Relaxed crystal structures

YAgIn2 (I4/mmm), relaxed in r2SCAN+rVV10:
{"group": "I4/mmm", "cell": {"a": 4.66, "c": 16.657}, "sites": [["Y", "4e", 0, 0, 0.1299], ["Ag", "4d", 0, 0.5, 0.25], ["In", "4c", 0, 0.5, 0], ["In", "4e", 0, 0, 0.3545]]}

Ba2In5As5 (Pnma), relaxed in r2SCAN+rVV10:
{"group": "Pnma", "cell": {"a": 17.58, "b": 4.297, "c": 18.003}, "sites": [["Ba", "4c", 0.0204, 0.25, 0.1212], ["Ba", "4c", 0.0423, 0.25, 0.6308], ["In", "4c", 0.1577, 0.25, 0.3118], ["In", "4c", 0.1729, 0.25, 0.9417], ["In", "4c", 0.2893, 0.25, 0.6269], ["In", "4c", 0.3116, 0.25, 0.279], ["In", "4c", 0.329, 0.25, 0.9719], ["As", "4c", 0.0822, 0.25, 0.4428], ["As", "4c", 0.1036, 0.25, 0.8093], ["As", "4c", 0.3042, 0.25, 0.1258], ["As", "4c", 0.3861, 0.25, 0.5118], ["As", "4c", 0.3935, 0.25, 0.7366]]}

MgRh3In3 (R-3m), relaxed in r2SCAN+rVV10:
{"group": "R-3m", "cell": {"a": 8.91, "c": 5.439}, "sites": [["Mg", "3a", 0, 0, 0], ["Rh", "9d", 0.5, 0, 0.5], ["In", "9e", 0.5, 0, 0]]}

Sc3Mg3In2 (P4/mmm), relaxed in r2SCAN+rVV10:
{"group": "P4/mmm", "cell": {"a": 3.222, "c": 17.269}, "sites": [["Sc", "1a", 0, 0, 0], ["In", "2h", 0.5, 0.5, 0.1236], ["Sc", "2g", 0, 0, 0.2452], ["Mg", "2h", 0.5, 0.5, 0.3768], ["Mg", "1b", 0, 0, 0.5]]}

Sc3Mg3In2 (P4/mmm), no spin, relaxed in r2SCAN+rVV10:
{"group": "P4/mmm", "cell": {"a": 3.545, "c": 14.261}, "sites": [["Sc", "1a", 0, 0, 0], ["In", "2h", 0.5, 0.5, 0.1251], ["Sc", "2g", 0, 0, 0.2477], ["Mg", "2h", 0.5, 0.5, 0.3774], ["Mg", "1b", 0, 0, 0.5]]}

CuCdIn4 (P4/mcc), relaxed in r2SCAN+rVV10:
{"group": "P4/mcc", "cell": {"a": 6.838, "c": 5.575}, "sites": [["Cu", "2a", 0, 0, 0.25], ["Cd", "2c", 0.5, 0.5, 0.25], ["In", "8m", 0.1321, 0.3241, 0]]}

CuCdIn4 (I422), relaxed in r2SCAN+rVV10:
{"group": "I422", "cell": {"a": 6.916, "c": 5.469}, "sites": [["Cu", "2a", 0, 0, 0], ["Cd", "2b", 0, 0, 0.5], ["In", "8j", 0.1544, 0.6544, 0.25]]}

YAg2In (Fm-3m), relaxed in r2SCAN+rVV10:
{"group": "Fm-3m", "cell": {"a": 6.914}, "sites": [["Y", "4a", 0, 0, 0], ["Ag", "8c", 0.25, 0.25, 0.25], ["In", "4b", 0.5, 0.5, 0.5]]}
